Relaxed point defects in In2C3N6 (R-3c)

Each is one defect in a periodic cell, named by the atoms that it adds and removes. Nearby atoms may have rearranged, and its site needn't be the most stable one. Unless it was free, the lattice is the bulk crystal's, which may come from another functional.

One interstitial C atom (C19In12N36, charge +4), relaxed in r2SCAN:
67
Lattice="-3.0476 -1.7595 -9.638 -9.1428 -5.2786 0 -9.1428 5.2786 0" pbc="T T T"
In -12.191 -3.703 -9.532
In -8.883 1.654 -9.484
In -15.257 1.728 -9.448
N -11.101 2.32 -8.777
N -13.809 0.308 -8.619
N -17.54 -1.742 -8.484
N -14.04 -3.966 -8.385
N -7.938 -3.902 -8.398
N -11.468 -1.902 -8.396
N -7.867 0.19 -8.37
N -10.931 -5.082 -8.332
N -5.416 -1.807 -8.336
C -11.613 2.067 -7.627
C -13.936 -0.038 -7.427
C -17.308 -1.556 -7.286
C -11.004 -5.399 -7.161
C -14.324 -3.753 -7.214
C -8.237 -3.629 -7.242
C -11.261 -1.64 -7.215
C -7.944 -0.016 -7.157
C -5.238 -1.636 -7.138
N -11.817 1.838 -6.482
N -14.016 -0.327 -6.251
N -8.555 -3.428 -6.084
N -17.087 -1.316 -6.1
N -11.049 -1.34 -6.051
N -10.994 -5.716 -5.965
N -14.644 -3.59 -6.039
N -7.979 -0.224 -5.959
N -5.056 -1.42 -5.948
In -15.228 -1.793 -5.004
In -9.191 -5.141 -4.879
In -9.194 -1.687 -4.868
In -3.217 -1.673 -4.865
In -12.261 -0.003 -4.796
In -6.169 0.043 -4.637
N -12.675 1.843 -3.664
N -9.826 -3.477 -3.632
N -13.56 -1.345 -3.633
N -10.421 -0.312 -3.616
N -7.383 -1.411 -3.51
N -4.276 -0.285 -3.505
N -16.455 -0.198 -3.526
N -6.782 1.875 -3.474
N -10.325 4.024 -3.262
C -13.464 -1.751 -2.477
C -13.008 1.916 -2.472
C -10.087 -3.424 -2.435
C -7.312 -1.846 -2.374
C -16.604 -0.191 -2.355
C -10.143 -0.245 -2.434
C -3.949 -0.217 -2.333
C -7.026 1.959 -2.288
C -9.95 4.06 -2.145
N -13.411 -2.148 -1.318
N -13.295 2.017 -1.289
N -10.302 -3.345 -1.232
N -7.337 -2.277 -1.22
N -9.818 -0.228 -1.249
N -3.564 -0.164 -1.168
N -16.65 -0.177 -1.065
N -7.248 2.092 -1.066
N -9.629 3.962 -0.891
C -8.487 4.43 -0.374
In -9.051 1.371 -0.139
In -3 1.655 -0.067
In -15.173 1.794 -0.039

One interstitial C atom (C19In12N36, charge +3, atomic moments summing to 0.6 μB), loosely relaxed in r2SCAN:
67
Lattice="-3.0476 -1.7595 -9.638 -9.1428 -5.2786 0 -9.1428 5.2786 0" pbc="T T T"
In -12.197 -3.613 -9.541
In -6.16 -3.538 -9.45
In -8.937 1.631 -9.494
N -11.126 2.109 -8.78
N -13.9 0.31 -8.579
N -17.595 -1.757 -8.482
N -14.045 -3.913 -8.388
N -7.992 -3.9 -8.408
N -11.506 -1.789 -8.432
N -7.857 0.204 -8.378
N -10.962 -5.023 -8.324
N -5.42 -1.797 -8.339
C -11.536 2.035 -7.573
C -13.993 -0.021 -7.385
C -17.336 -1.57 -7.288
C -14.324 -3.713 -7.212
C -8.261 -3.644 -7.24
C -11.268 -1.58 -7.247
C -7.927 -0.022 -7.171
C -11.005 -5.337 -7.15
C -5.206 -1.628 -7.146
N -11.741 1.849 -6.411
N -14.033 -0.319 -6.206
N -8.548 -3.453 -6.072
N -17.095 -1.333 -6.108
N -11.038 -1.334 -6.073
N -10.975 -5.655 -5.957
N -14.639 -3.568 -6.036
N -4.994 -1.413 -5.961
N -7.957 -0.246 -5.975
In -15.242 -1.785 -4.959
In -9.185 -1.701 -4.872
In -3.139 -1.688 -4.864
In -9.167 -5.167 -4.826
In -12.257 0.013 -4.801
In -6.134 0.02 -4.661
N -12.713 1.835 -3.653
N -9.812 -3.472 -3.614
N -13.524 -1.352 -3.617
N -10.4 -0.292 -3.632
N -7.364 -1.421 -3.532
N -16.473 -0.31 -3.502
N -4.248 -0.302 -3.52
N -6.739 1.831 -3.503
N -10.323 3.935 -3.327
C -13.438 -1.742 -2.456
C -13.053 1.91 -2.466
C -10.074 -3.392 -2.419
C -7.311 -1.821 -2.381
C -10.129 -0.184 -2.449
C -16.585 -0.272 -2.313
C -3.926 -0.215 -2.349
C -6.968 1.913 -2.311
C -9.939 3.889 -2.202
N -13.402 -2.127 -1.292
N -9.818 -0.124 -1.263
N -13.348 2.021 -1.284
N -10.297 -3.276 -1.221
N -7.344 -2.215 -1.216
N -3.551 -0.146 -1.181
N -7.184 2.038 -1.096
N -16.667 -0.18 -1.041
N -9.593 3.743 -0.974
C -8.583 4.485 -0.315
In -9.101 1.531 -0.177
In -2.984 1.684 -0.068
In -6.1 -3.514 -0.048

One interstitial In atom (C18In13N36, charge +3), loosely relaxed in r2SCAN:
67
Lattice="-3.0476 -1.7595 -9.638 -9.1428 -5.2786 0 -9.1428 5.2786 0" pbc="T T T"
In -3.053 -1.756 -9.622
In -12.217 -3.466 -9.508
In -15.271 1.731 -9.499
In -9.105 1.744 -9.517
N -11.228 -5.288 -8.472
N -5.049 -1.797 -8.475
N -17.661 -1.7 -8.458
N -13.972 0.316 -8.462
N -11.165 1.812 -8.5
N -14.077 -3.89 -8.437
N -7.998 -3.835 -8.389
N -11.512 -1.717 -8.394
N -7.916 0.294 -8.372
C -17.344 -1.569 -7.277
C -14.017 -0.011 -7.274
C -11.348 1.799 -7.26
C -11.117 -5.446 -7.24
C -14.334 -3.701 -7.246
C -8.254 -3.653 -7.204
C -11.237 -1.582 -7.205
C -4.97 -1.618 -7.236
C -7.919 -0.011 -7.182
N -14.612 -3.566 -6.065
N -17.066 -1.39 -6.098
N -4.882 -1.408 -6.051
N -14.003 -0.326 -6.094
N -11.558 1.779 -6.072
N -10.986 -5.626 -6.049
N -8.543 -3.52 -6.022
N -10.986 -1.4 -6.024
N -7.87 -0.327 -6.003
In -15.226 -1.777 -4.927
In -9.127 -1.729 -4.852
In -3.063 -1.751 -4.785
In -18.259 -0.003 -4.816
In -12.2 -0.02 -4.746
In -6.104 0.026 -4.674
N -13.455 -1.426 -3.599
N -16.441 -0.343 -3.553
N -10.342 -0.349 -3.578
N -12.78 1.771 -3.577
N -10.338 3.876 -3.554
N -9.767 -3.53 -3.53
N -7.324 -1.424 -3.503
N -4.258 -0.359 -3.509
N -6.714 1.814 -3.536
C -13.415 -1.74 -2.419
C -10.097 -0.169 -2.395
C -16.366 -0.134 -2.366
C -13.08 1.902 -2.398
C -7.002 1.95 -2.357
C -10.219 3.695 -2.362
C -9.989 -3.552 -2.344
C -7.318 -1.74 -2.324
C -3.99 -0.183 -2.327
N -13.428 -2.046 -1.23
N -9.831 -0.033 -1.204
N -13.346 2.081 -1.215
N -7.266 2.141 -1.169
N -10.181 -3.567 -1.105
N -7.372 -2.07 -1.137
N -3.687 -0.053 -1.143
N -16.299 0.046 -1.127
N -10.12 3.535 -1.129
In -12.239 -3.496 -0.086
In -6.072 -3.487 -0.105
In -9.125 1.715 -0.096

One interstitial In atom (C18In13N36, charge +1), loosely relaxed in r2SCAN:
67
Lattice="-3.0476 -1.7595 -9.638 -9.1428 -5.2786 0 -9.1428 5.2786 0" pbc="T T T"
In -3.049 -1.758 -9.634
In -15.268 1.732 -9.555
In -9.101 1.741 -9.564
In -12.199 -3.477 -9.549
N -10.966 -4.947 -8.395
N -14.043 -3.895 -8.409
N -7.966 -3.85 -8.407
N -17.682 -1.722 -8.423
N -11.538 -1.729 -8.41
N -5.471 -1.746 -8.388
N -13.984 0.348 -8.424
N -7.91 0.32 -8.395
N -10.987 1.425 -8.406
C -10.995 -5.222 -7.195
C -14.308 -3.703 -7.227
C -8.217 -3.669 -7.222
C -17.381 -1.593 -7.241
C -11.259 -1.598 -7.224
C -5.227 -1.625 -7.187
C -14.025 0.017 -7.244
C -7.94 0.014 -7.209
C -11.223 1.581 -7.207
N -17.109 -1.412 -6.063
N -14.004 -0.313 -6.067
N -10.995 -5.539 -6.017
N -14.603 -3.563 -6.049
N -8.498 -3.536 -6.04
N -4.956 -1.458 -6.01
N -11.006 -1.42 -6.043
N -7.916 -0.293 -6.027
N -11.514 1.738 -6.035
In -15.226 -1.763 -4.939
In -3.057 -1.76 -4.902
In -9.138 -1.746 -4.913
In -9.138 -5.272 -4.742
In -12.2 -0.006 -4.738
In -6.104 0.01 -4.706
N -9.819 -3.486 -3.612
N -13.419 -1.461 -3.613
N -7.335 -1.44 -3.577
N -16.377 -0.295 -3.633
N -10.328 -0.333 -3.599
N -4.227 -0.339 -3.578
N -12.838 1.783 -3.6
N -6.734 1.812 -3.595
N -10.34 3.786 -3.627
C -16.105 -0.13 -2.456
C -10.336 3.464 -2.45
C -10.108 -3.331 -2.439
C -13.392 -1.769 -2.43
C -7.311 -1.771 -2.401
C -10.073 -0.157 -2.417
C -3.952 -0.16 -2.401
C -13.116 1.916 -2.417
C -7.026 1.949 -2.416
N -15.859 -0.01 -1.255
N -10.362 3.185 -1.252
N -10.341 -3.176 -1.239
N -13.42 -2.076 -1.245
N -7.349 -2.103 -1.22
N -9.79 -0.029 -1.232
N -3.646 -0.031 -1.22
N -13.365 2.095 -1.231
N -7.288 2.139 -1.233
In -12.23 -3.5 -0.077
In -6.061 -3.487 -0.088
In -9.129 1.722 -0.085

One interstitial In atom (C18In13N36, charge +2, atomic moments summing to 0.7 μB), loosely relaxed in r2SCAN:
67
Lattice="-3.0476 -1.7595 -9.638 -9.1428 -5.2786 0 -9.1428 5.2786 0" pbc="T T T"
In -3.05 -1.754 -9.62
In -12.203 -3.475 -9.517
In -6.13 -3.536 -9.517
In -9.111 1.746 -9.53
N -11.132 -5.196 -8.458
N -5.179 -1.76 -8.453
N -11.128 1.684 -8.475
N -14.067 -3.871 -8.423
N -7.993 -3.826 -8.396
N -17.652 -1.716 -8.44
N -11.514 -1.719 -8.4
N -13.994 0.319 -8.443
N -7.918 0.299 -8.376
C -17.345 -1.581 -7.258
C -14.027 -0.005 -7.257
C -11.062 -5.358 -7.224
C -14.326 -3.692 -7.234
C -8.243 -3.649 -7.208
C -11.241 -1.586 -7.211
C -5.078 -1.611 -7.218
C -7.934 -0.002 -7.185
C -11.303 1.702 -7.238
N -14.611 -3.563 -6.053
N -17.074 -1.398 -6.079
N -14.001 -0.323 -6.078
N -10.99 -5.571 -6.031
N -8.523 -3.519 -6.025
N -10.992 -1.409 -6.029
N -4.935 -1.434 -6.027
N -7.897 -0.31 -6.004
N -11.525 1.745 -6.048
In -15.226 -1.771 -4.92
In -9.139 -1.738 -4.862
In -3.061 -1.753 -4.824
In -18.269 0.003 -4.779
In -12.195 -0.016 -4.738
In -6.101 0.018 -4.681
N -9.804 -3.497 -3.554
N -13.434 -1.443 -3.596
N -16.396 -0.32 -3.578
N -10.338 -0.342 -3.574
N -12.806 1.769 -3.574
N -10.337 3.818 -3.569
N -7.331 -1.428 -3.526
N -4.253 -0.353 -3.522
N -6.72 1.81 -3.547
C -10.032 -3.454 -2.365
C -13.402 -1.75 -2.415
C -10.093 -0.165 -2.392
C -16.259 -0.142 -2.387
C -13.091 1.899 -2.393
C -7.011 1.94 -2.368
C -10.271 3.607 -2.376
C -7.309 -1.745 -2.347
C -3.988 -0.17 -2.342
N -13.423 -2.051 -1.225
N -7.346 -2.07 -1.161
N -16.164 0.008 -1.151
N -9.825 -0.031 -1.201
N -3.688 -0.035 -1.158
N -13.347 2.075 -1.206
N -7.275 2.121 -1.18
N -10.211 -3.436 -1.129
N -10.208 3.445 -1.142
In -12.228 -3.493 -0.075
In -6.069 -3.496 -0.085
In -9.138 1.722 -0.084

N in place of one C atom (C17In12N37, charge +1), loosely relaxed in r2SCAN:
66
Lattice="-3.0476 -1.7595 -9.638 -9.1428 -5.2786 0 -9.1428 5.2786 0" pbc="T T T"
In -12.114 -0.094 -9.634
In -9.13 1.754 -9.568
In -12.2 -3.568 -9.535
In -6.179 -3.518 -9.51
N -13.98 0.362 -8.461
N -10.973 -5.011 -8.359
N -14.07 -3.883 -8.414
N -8.035 -3.848 -8.433
N -11.536 -1.804 -8.351
N -5.471 -1.755 -8.437
N -17.63 -1.741 -8.434
N -7.916 0.3 -8.419
N -10.985 1.4 -8.405
C -8.262 -3.633 -7.25
C -17.344 -1.588 -7.255
C -14.025 0.036 -7.273
C -10.983 -5.319 -7.18
C -14.322 -3.686 -7.232
C -11.27 -1.639 -7.166
C -5.216 -1.612 -7.25
C -7.956 0.012 -7.229
C -11.254 1.596 -7.227
N -8.506 -3.471 -6.064
N -17.083 -1.382 -6.076
N -4.981 -1.423 -6.064
N -14.007 -0.285 -6.095
N -10.936 -5.633 -5.988
N -14.599 -3.54 -6.048
N -11.026 -1.424 -5.989
N -7.943 -0.273 -6.037
N -11.552 1.742 -6.048
In -3.144 -1.766 -4.979
In -15.229 -1.744 -4.924
In -9.146 -1.709 -4.863
In -9.078 -5.197 -4.81
In -12.191 0.016 -4.717
In -6.122 0.026 -4.727
N -9.774 -3.503 -3.6
N -13.441 -1.407 -3.606
N -7.326 -1.422 -3.564
N -16.444 -0.341 -3.605
N -4.226 -0.342 -3.617
N -12.766 1.832 -3.583
N -6.733 1.803 -3.586
N -10.316 3.812 -3.553
N -10.335 -0.315 -3.547
C -10.058 -3.381 -2.414
C -13.406 -1.759 -2.433
C -7.305 -1.757 -2.387
C -16.181 -0.158 -2.422
C -3.935 -0.184 -2.439
C -10.076 -0.145 -2.364
C -13.08 1.949 -2.405
C -7.034 1.922 -2.407
N -10.292 3.507 -2.419
N -13.433 -2.11 -1.261
N -3.612 -0.063 -1.264
N -10.314 3.201 -1.285
N -10.318 -3.205 -1.231
N -7.342 -2.095 -1.209
N -15.888 -0.032 -1.242
N -9.793 -0.027 -1.177
N -13.36 2.104 -1.223
N -7.298 2.1 -1.222
In -12.197 -3.523 -0.11
In -15.259 1.731 -0.102

N in place of one In atom (C18In11N37, charge +2, atomic moments summing to 1.5 μB), loosely relaxed in r2SCAN:
66
Lattice="-3.0476 -1.7595 -9.638 -9.1428 -5.2786 0 -9.1428 5.2786 0" pbc="T T T"
In -12.185 -3.524 -9.547
In -9.123 1.769 -9.547
N -6.101 -3.502 -8.525
N -10.722 -4.758 -8.384
N -13.995 -4.163 -8.392
N -5.766 -2.159 -8.381
N -17.614 -1.714 -8.43
N -11.823 -1.636 -8.353
N -7.864 0.315 -8.442
N -10.99 1.408 -8.407
N -7.416 -3.878 -8.313
N -14.251 0.85 -8.299
C -7.913 -0.02 -7.267
C -10.846 -5.186 -7.236
C -14.308 -3.844 -7.246
C -7.91 -3.587 -7.17
C -5.235 -1.878 -7.248
C -17.337 -1.576 -7.247
C -11.416 -1.531 -7.199
C -14.286 0.235 -7.178
C -11.272 1.581 -7.232
N -4.838 -1.49 -6.2
N -10.906 -5.576 -6.083
N -14.627 -3.607 -6.09
N -8.468 -3.476 -6.128
N -17.081 -1.383 -6.064
N -7.901 -0.358 -6.088
N -14.118 -0.33 -6.149
N -11.597 1.711 -6.056
N -11.072 -1.39 -6.035
In -15.288 -1.836 -4.885
In -9.208 -1.707 -4.886
In -12.074 3.512 -4.884
In -18.271 -0.038 -4.678
In -12.194 0.041 -4.705
In -6.135 -0.027 -4.743
N -13.446 -1.423 -3.652
N -4.224 -0.377 -3.73
N -12.937 1.826 -3.656
N -9.775 -3.483 -3.645
N -7.346 -1.474 -3.641
N -16.398 -0.354 -3.597
N -10.351 -0.294 -3.576
N -6.696 1.744 -3.571
N -10.347 3.803 -3.616
C -10.065 -3.374 -2.456
C -7.312 -1.777 -2.452
C -13.395 -1.724 -2.459
C -4.04 -0.099 -2.53
C -16.17 -0.194 -2.403
C -10.089 -0.136 -2.389
C -13.216 1.894 -2.447
C -6.945 1.862 -2.375
C -10.224 3.494 -2.415
N -3.9 0.131 -1.358
N -10.324 -3.212 -1.27
N -7.337 -2.085 -1.27
N -13.399 -2.031 -1.278
N -13.419 1.98 -1.261
N -15.913 -0.07 -1.214
N -9.795 -0.021 -1.209
N -7.171 2.02 -1.187
N -10.147 3.255 -1.24
In -12.216 -3.548 -0.186
In -15.212 1.728 -0.175
In -9.103 1.801 -0.149

N in place of one In atom (C18In11N37, charge +4, atomic moments summing to 1.4 μB), loosely relaxed in r2SCAN:
66
Lattice="-3.0476 -1.7595 -9.638 -9.1428 -5.2786 0 -9.1428 5.2786 0" pbc="T T T"
In -12.184 -3.566 -9.525
In -9.111 1.782 -9.523
N -10.755 -4.823 -8.377
N -14.017 -4.12 -8.404
N -17.624 -1.683 -8.428
N -7.85 0.336 -8.444
N -10.989 1.37 -8.38
N -6.114 -3.479 -8.312
N -5.942 -2.151 -8.296
N -11.747 -1.706 -8.326
N -7.342 -3.998 -8.229
N -14.194 1.013 -8.23
C -5.166 -1.787 -7.315
C -7.88 -0.027 -7.277
C -14.283 0.124 -7.283
C -10.858 -5.231 -7.222
C -14.324 -3.823 -7.25
C -8.027 -3.545 -7.226
C -11.381 -1.561 -7.162
C -17.351 -1.525 -7.248
C -11.309 1.544 -7.218
N -4.691 -1.376 -6.322
N -14.129 -0.534 -6.322
N -8.638 -3.39 -6.232
N -10.9 -5.596 -6.057
N -14.633 -3.61 -6.088
N -17.092 -1.303 -6.068
N -7.843 -0.403 -6.108
N -11.684 1.679 -6.054
N -11.074 -1.378 -5.995
In -15.325 -1.869 -4.89
In -9.189 -1.635 -4.858
In -12.066 3.494 -4.907
In -9.163 -5.283 -4.683
In -12.174 0.032 -4.667
In -6.126 -0.009 -4.74
N -9.757 -3.458 -3.656
N -13.496 -1.355 -3.691
N -4.194 -0.405 -3.734
N -7.316 -1.467 -3.634
N -16.444 -0.369 -3.616
N -6.703 1.73 -3.573
N -12.94 1.852 -3.646
N -10.333 3.764 -3.578
N -10.342 -0.252 -3.542
C -10.053 -3.364 -2.465
C -13.429 -1.641 -2.494
C -4.005 -0.094 -2.54
C -7.299 -1.775 -2.445
C -16.225 -0.217 -2.421
C -10.081 -0.129 -2.352
C -6.909 1.843 -2.372
C -13.231 1.928 -2.44
C -10.198 3.419 -2.394
N -3.848 0.174 -1.379
N -10.316 -3.21 -1.28
N -7.344 -2.09 -1.265
N -13.423 -1.935 -1.312
N -13.453 2.023 -1.257
N -15.972 -0.106 -1.23
N -9.785 -0.051 -1.169
N -7.094 1.992 -1.176
N -10.081 3.124 -1.233
In -12.246 -3.426 -0.24
In -15.288 1.675 -0.206
In -8.944 1.686 -0.126

N in place of one In atom (C18In11N37, charge -2), loosely relaxed in r2SCAN:
66
Lattice="-3.0476 -1.7595 -9.638 -9.1428 -5.2786 0 -9.1428 5.2786 0" pbc="T T T"
In -6.19 -0.067 -9.604
In -12.192 -3.639 -9.502
In -9.151 1.76 -9.493
N -12.522 3.179 -9.393
N -10.988 -5.067 -8.431
N -14.101 -3.764 -8.364
N -13.792 0.157 -8.372
N -8.098 -3.9 -8.277
N -11.432 -1.912 -8.346
N -17.67 -1.771 -8.327
N -7.958 0.303 -8.303
N -10.929 1.249 -8.33
C -5.485 -1.19 -7.598
C -11.11 -5.298 -7.236
C -14.391 -3.563 -7.195
C -11.264 -1.658 -7.165
C -13.954 -0.086 -7.208
C -11.286 1.587 -7.208
C -8.379 -3.674 -7.134
C -17.43 -1.598 -7.142
C -8.047 0.079 -7.108
N -5.222 -1.296 -6.457
N -11.667 1.846 -6.078
N -11.181 -5.508 -6.035
N -14.726 -3.44 -6.022
N -17.214 -1.378 -5.958
N -11.09 -1.346 -5.991
N -14.09 -0.278 -5.978
N -8.642 -3.479 -5.923
N -8.08 -0.146 -5.905
In -9.247 -1.707 -4.82
In -3.122 -1.703 -4.81
In -15.318 -1.632 -4.822
In -9.249 -5.185 -4.691
In -12.313 0.072 -4.718
In -6.237 0.141 -4.684
N -4.379 -0.299 -3.709
N -12.968 1.854 -3.681
N -10.477 3.974 -3.636
N -9.937 -3.412 -3.487
N -13.505 -1.369 -3.466
N -7.412 -1.379 -3.542
N -10.458 -0.303 -3.51
N -16.521 -0.243 -3.499
N -6.809 1.903 -3.502
C -10.106 3.244 -2.69
C -4.122 0.005 -2.512
C -13.233 1.816 -2.458
C -7.321 -1.783 -2.385
C -10.199 -3.355 -2.298
C -13.424 -1.682 -2.285
C -10.127 -0.245 -2.333
C -16.248 -0.149 -2.308
C -6.953 1.894 -2.283
N -9.785 2.538 -1.795
N -3.894 0.242 -1.363
N -13.427 1.747 -1.28
N -7.308 -2.178 -1.231
N -9.737 -0.228 -1.174
N -10.418 -3.258 -1.096
N -13.393 -1.99 -1.099
N -15.945 -0.073 -1.126
N -7.079 1.896 -1.068
N -10.429 4.513 -0.136
In -9.077 1.58 -0.04
In -15.125 1.771 -0.02

N in place of one In atom (C18In11N37, charge +3, atomic moments summing to 2.2 μB), loosely relaxed in r2SCAN:
66
Lattice="-3.0476 -1.7595 -9.638 -9.1428 -5.2786 0 -9.1428 5.2786 0" pbc="T T T"
In -12.186 -3.539 -9.546
In -9.119 1.775 -9.534
N -6.108 -3.504 -8.514
N -10.735 -4.774 -8.378
N -13.995 -4.155 -8.39
N -5.769 -2.161 -8.39
N -17.618 -1.697 -8.423
N -7.876 0.315 -8.437
N -11.004 1.401 -8.416
N -7.43 -3.867 -8.314
N -11.803 -1.68 -8.33
N -14.26 0.843 -8.297
C -5.239 -1.878 -7.259
C -7.92 -0.023 -7.262
C -10.858 -5.188 -7.229
C -14.304 -3.838 -7.243
C -7.921 -3.58 -7.168
C -17.348 -1.567 -7.237
C -11.402 -1.566 -7.175
C -14.294 0.223 -7.177
C -11.275 1.569 -7.238
N -4.847 -1.488 -6.211
N -10.92 -5.561 -6.067
N -14.616 -3.604 -6.084
N -8.472 -3.468 -6.123
N -7.9 -0.364 -6.083
N -14.12 -0.339 -6.148
N -11.588 1.696 -6.058
N -17.1 -1.385 -6.05
N -11.063 -1.417 -6.011
In -12.112 3.506 -4.96
In -15.29 -1.842 -4.895
In -9.192 -1.676 -4.87
In -18.272 -0.002 -4.717
In -12.178 0.032 -4.695
In -6.136 -0.019 -4.75
N -4.186 -0.369 -3.753
N -13.462 -1.392 -3.658
N -12.933 1.85 -3.673
N -9.769 -3.473 -3.641
N -7.329 -1.473 -3.628
N -16.438 -0.374 -3.59
N -10.336 -0.279 -3.557
N -6.699 1.744 -3.571
N -10.341 3.763 -3.633
C -4.01 -0.088 -2.552
C -10.061 -3.371 -2.451
C -13.407 -1.706 -2.469
C -13.206 1.913 -2.463
C -7.297 -1.772 -2.437
C -16.183 -0.189 -2.406
C -10.082 -0.131 -2.369
C -6.964 1.873 -2.382
C -10.219 3.456 -2.439
N -3.876 0.155 -1.381
N -10.322 -3.217 -1.265
N -7.327 -2.077 -1.253
N -13.414 -2.025 -1.292
N -13.416 1.981 -1.276
N -10.11 3.198 -1.267
N -15.895 -0.053 -1.226
N -9.795 -0.028 -1.184
N -7.201 2.048 -1.197
In -12.232 -3.529 -0.18
In -15.206 1.748 -0.154
In -9.073 1.742 -0.1

N in place of one In atom (C18In11N37, charge +1, atomic moments summing to 0.8 μB), loosely relaxed in r2SCAN:
66
Lattice="-3.0476 -1.7595 -9.638 -9.1428 -5.2786 0 -9.1428 5.2786 0" pbc="T T T"
In -12.181 -3.542 -9.545
In -9.128 1.772 -9.54
N -6.122 -3.528 -8.576
N -10.734 -4.777 -8.385
N -14.013 -4.148 -8.417
N -5.801 -2.191 -8.4
N -17.626 -1.708 -8.405
N -7.868 0.31 -8.438
N -11 1.4 -8.411
N -7.446 -3.903 -8.341
N -11.827 -1.653 -8.342
N -14.276 0.82 -8.316
C -14.326 -3.822 -7.271
C -5.241 -1.909 -7.277
C -7.898 -0.02 -7.263
C -10.851 -5.2 -7.231
C -7.92 -3.599 -7.193
C -17.344 -1.567 -7.226
C -11.416 -1.539 -7.191
C -14.298 0.236 -7.179
C -11.274 1.584 -7.232
N -4.835 -1.518 -6.235
N -10.913 -5.589 -6.08
N -14.637 -3.572 -6.117
N -8.449 -3.471 -6.137
N -7.87 -0.356 -6.081
N -14.12 -0.308 -6.139
N -11.583 1.722 -6.057
N -17.082 -1.363 -6.044
N -11.066 -1.391 -6.028
In -15.284 -1.832 -4.864
In -9.18 -1.687 -4.891
In -12.111 3.503 -4.809
In -18.297 -0.059 -4.665
In -12.183 0.04 -4.665
In -6.099 0 -4.728
N -4.226 -0.344 -3.765
N -9.756 -3.479 -3.667
N -13.443 -1.446 -3.652
N -7.325 -1.467 -3.632
N -16.406 -0.342 -3.587
N -10.329 -0.319 -3.567
N -12.886 1.794 -3.649
N -6.729 1.753 -3.576
N -10.354 3.802 -3.591
C -4.033 -0.036 -2.567
C -10.048 -3.359 -2.479
C -7.295 -1.768 -2.444
C -13.407 -1.692 -2.446
C -16.204 -0.188 -2.387
C -10.064 -0.158 -2.383
C -13.198 1.836 -2.442
C -6.947 1.863 -2.374
C -10.22 3.489 -2.392
N -3.876 0.187 -1.401
N -10.31 -3.189 -1.297
N -7.321 -2.073 -1.26
N -13.408 -1.939 -1.251
N -13.42 1.9 -1.264
N -15.98 -0.066 -1.191
N -9.773 -0.039 -1.203
N -7.15 2.005 -1.179
N -10.136 3.25 -1.219
In -12.24 -3.531 -0.233
In -15.19 1.738 -0.169
In -9.093 1.788 -0.143

N in place of one In atom (C18In11N37, charge -1, atomic moments summing to 0.7 μB), relaxed in r2SCAN:
66
Lattice="-3.0476 -1.7595 -9.638 -9.1428 -5.2786 0 -9.1428 5.2786 0" pbc="T T T"
In -6.189 -0.077 -9.605
In -12.217 -3.639 -9.506
In -9.145 1.766 -9.488
N -12.487 3.187 -9.4
N -10.973 -5.029 -8.424
N -14.112 -3.764 -8.364
N -13.812 0.095 -8.386
N -8.104 -3.853 -8.295
N -11.477 -1.882 -8.343
N -17.667 -1.75 -8.327
N -7.954 0.308 -8.306
N -10.931 1.242 -8.319
C -5.47 -1.195 -7.585
C -11.096 -5.285 -7.233
C -14.4 -3.559 -7.195
C -11.293 -1.659 -7.156
C -13.967 -0.103 -7.21
C -11.291 1.562 -7.194
C -8.369 -3.653 -7.141
C -17.422 -1.575 -7.143
C -8.044 0.069 -7.114
N -5.178 -1.311 -6.452
N -11.677 1.809 -6.061
N -11.164 -5.516 -6.038
N -14.733 -3.434 -6.021
N -17.2 -1.351 -5.96
N -11.114 -1.387 -5.974
N -14.089 -0.276 -5.981
N -8.625 -3.479 -5.928
N -8.075 -0.169 -5.913
In -15.334 -1.661 -4.798
In -9.24 -1.704 -4.806
In -3.133 -1.707 -4.836
In -9.26 -5.201 -4.682
In -12.285 0.069 -4.68
In -6.236 0.135 -4.694
N -4.38 -0.309 -3.713
N -12.982 1.855 -3.676
N -10.496 3.955 -3.641
N -9.93 -3.423 -3.502
N -13.506 -1.362 -3.479
N -7.402 -1.388 -3.548
N -10.437 -0.302 -3.509
N -16.527 -0.25 -3.504
N -6.812 1.883 -3.501
C -10.131 3.241 -2.684
C -4.12 -0.006 -2.517
C -13.244 1.837 -2.452
C -7.322 -1.777 -2.385
C -10.197 -3.361 -2.313
C -13.422 -1.682 -2.297
C -10.115 -0.237 -2.328
C -16.245 -0.149 -2.314
C -6.949 1.886 -2.282
N -9.811 2.547 -1.778
N -3.892 0.232 -1.367
N -13.435 1.794 -1.272
N -7.319 -2.158 -1.226
N -9.735 -0.215 -1.169
N -10.423 -3.258 -1.113
N -13.388 -1.993 -1.114
N -15.932 -0.069 -1.135
N -7.069 1.902 -1.067
In -9.042 1.6 -0.061
N -10.411 4.527 -0.104
In -15.147 1.773 -0.028
